Relaxed surfaces of MgNi4Zn8 (I4/mmm)

Miller indices refer to the conventional cell with roughly a = 8.5 Å, c = 5.1 Å. A slab's termination, or an adsorbate's site, needn't be the most stable one. Unless it was free, the lattice is the bulk crystal's, which may come from another functional.

A (100) slab with H added as an adsorbate (HMg2Ni8Zn16), relaxed in RPBE with the first 13 atoms held:
27
Lattice="5.1504 0 0 0 8.5431 0 0 0 21.4052" pbc="T T F"
Zn 2.575 1.37 5.913
Zn 0 2.443 5.859
Zn 0 6.1 5.859
Zn 2.575 7.173 5.913
Mg 2.575 4.272 6.01
Zn 0 0 7.267
Zn 0 4.272 7.82
Ni 1.288 2.136 8.046
Ni 3.863 2.136 8.046
Ni 1.288 6.407 8.046
Ni 3.863 6.407 8.046
Zn 2.575 0 8.271
Zn 2.575 4.272 8.724
Mg 0 0.05 10.102
Zn 0 2.857 10.133
Zn 2.575 1.922 10.163
Zn 0 5.75 10.154
Zn 2.575 6.615 10.192
Ni 1.239 2.08 12.167
Ni 3.911 2.08 12.167
Zn 2.575 4.234 12.287
Ni 1.267 6.428 12.256
Ni 3.883 6.428 12.256
Zn 2.575 0.011 12.373
Zn 0 4.23 12.532
Zn 0 0.046 12.928
H 0 6.531 13.298

A (100) slab with H added as an adsorbate (HMg2Ni8Zn16), relaxed in RPBE with the first 13 atoms held:
27
Lattice="5.1504 0 0 0 8.5431 0 0 0 21.4052" pbc="T T F"
Zn 0 0 5.918
Zn 0 4.272 6.322
Zn 2.575 0 6.515
Zn 2.575 4.272 6.576
Ni 1.247 2.09 6.698
Ni 3.904 2.09 6.698
Ni 1.247 6.453 6.698
Ni 3.904 6.453 6.698
Mg 0 0 8.724
Zn 2.575 1.91 8.724
Zn 0 2.814 8.724
Zn 0 5.729 8.724
Zn 2.575 6.633 8.724
Zn 2.575 4.272 10.015
Zn 2.575 0 10.585
Ni 1.299 2.132 10.899
Ni 3.852 2.132 10.899
Zn 0 4.272 10.907
Ni 1.299 6.412 10.899
Ni 3.852 6.412 10.899
Zn 0 0 11.591
Mg 2.575 4.272 12.746
Zn 2.575 1.408 12.995
Zn 0 2.613 13.009
Zn 0 5.93 13.009
Zn 2.575 7.135 12.995
H 2.575 0 14.016

A (100) slab with H added as an adsorbate (HMg2Ni8Zn16), relaxed in RPBE with the first 13 atoms held:
27
Lattice="5.1504 0 0 0 8.5431 0 0 0 21.4052" pbc="T T F"
Zn 0 0 5.918
Zn 0 4.272 6.322
Zn 2.575 0 6.515
Zn 2.575 4.272 6.576
Ni 1.247 2.09 6.698
Ni 3.904 2.09 6.698
Ni 1.247 6.453 6.698
Ni 3.904 6.453 6.698
Mg 0 0 8.724
Zn 2.575 1.91 8.724
Zn 0 2.814 8.724
Zn 0 5.729 8.724
Zn 2.575 6.633 8.724
Zn 2.575 4.271 9.925
Zn 2.575 8.541 10.543
Ni 1.288 2.133 10.838
Ni 3.862 2.133 10.838
Ni 1.291 6.369 10.905
Ni 3.859 6.369 10.905
Zn 0 4.261 11.032
Zn 0 8.507 11.634
Mg 2.575 4.261 12.614
Zn 2.575 7.304 12.894
Zn 2.575 1.399 12.984
Zn 0 2.343 12.995
Zn 0 6.115 13.068
H 0 5.783 14.603

A (100) slab with CO added as an adsorbate (CMg2Ni8OZn16), relaxed in RPBE with the first 13 atoms held:
28
Lattice="5.1504 0 0 0 8.5431 0 0 0 21.4052" pbc="T T F"
Zn 2.575 1.37 5.913
Zn 0 2.443 5.859
Zn 0 6.1 5.859
Zn 2.575 7.173 5.913
Mg 2.575 4.272 6.01
Zn 0 0 7.267
Zn 0 4.272 7.82
Ni 1.288 2.136 8.046
Ni 3.863 2.136 8.046
Ni 1.288 6.407 8.046
Ni 3.863 6.407 8.046
Zn 2.575 0 8.271
Zn 2.575 4.272 8.724
Zn 0 5.64 10.121
Zn 2.576 6.641 10.137
Mg 0 8.435 10.085
Zn 2.575 1.966 10.211
Zn 0 2.749 10.203
Zn 2.576 4.446 12.017
Ni 1.207 6.535 12.116
Ni 3.944 6.535 12.117
Zn 2.576 0.008 12.196
Ni 1.3 2.203 12.403
Ni 3.851 2.203 12.403
Zn 0 4.362 12.614
Zn 0 0.08 12.933
C 2.574 2.272 13.819
O 2.576 2.344 14.998

A (100) slab with CO added as an adsorbate (CMg2Ni8OZn16), relaxed in RPBE with the first 13 atoms held:
28
Lattice="5.1504 0 0 0 8.5431 0 0 0 21.4052" pbc="T T F"
Zn 2.575 1.37 5.913
Zn 0 2.443 5.859
Zn 0 6.1 5.859
Zn 2.575 7.173 5.913
Mg 2.575 4.272 6.01
Zn 0 0 7.267
Zn 0 4.272 7.82
Ni 1.288 2.136 8.046
Ni 3.863 2.136 8.046
Ni 1.288 6.407 8.046
Ni 3.863 6.407 8.046
Zn 2.575 0 8.271
Zn 2.575 4.272 8.724
Mg 0.032 0.055 10.079
Zn 2.572 1.908 10.143
Zn 5.145 2.862 10.117
Zn 5.117 5.777 10.193
Zn 2.602 6.586 10.22
Ni 1.22 2.046 12.13
Ni 3.905 2.05 12.135
Zn 2.548 4.184 12.118
Ni 1.232 6.398 12.22
Zn 2.553 8.53 12.247
Zn 5.142 4.199 12.527
Ni 3.845 6.373 12.463
Zn 5.144 8.536 12.885
C 3.577 6.307 14.212
O 3.396 6.248 15.359
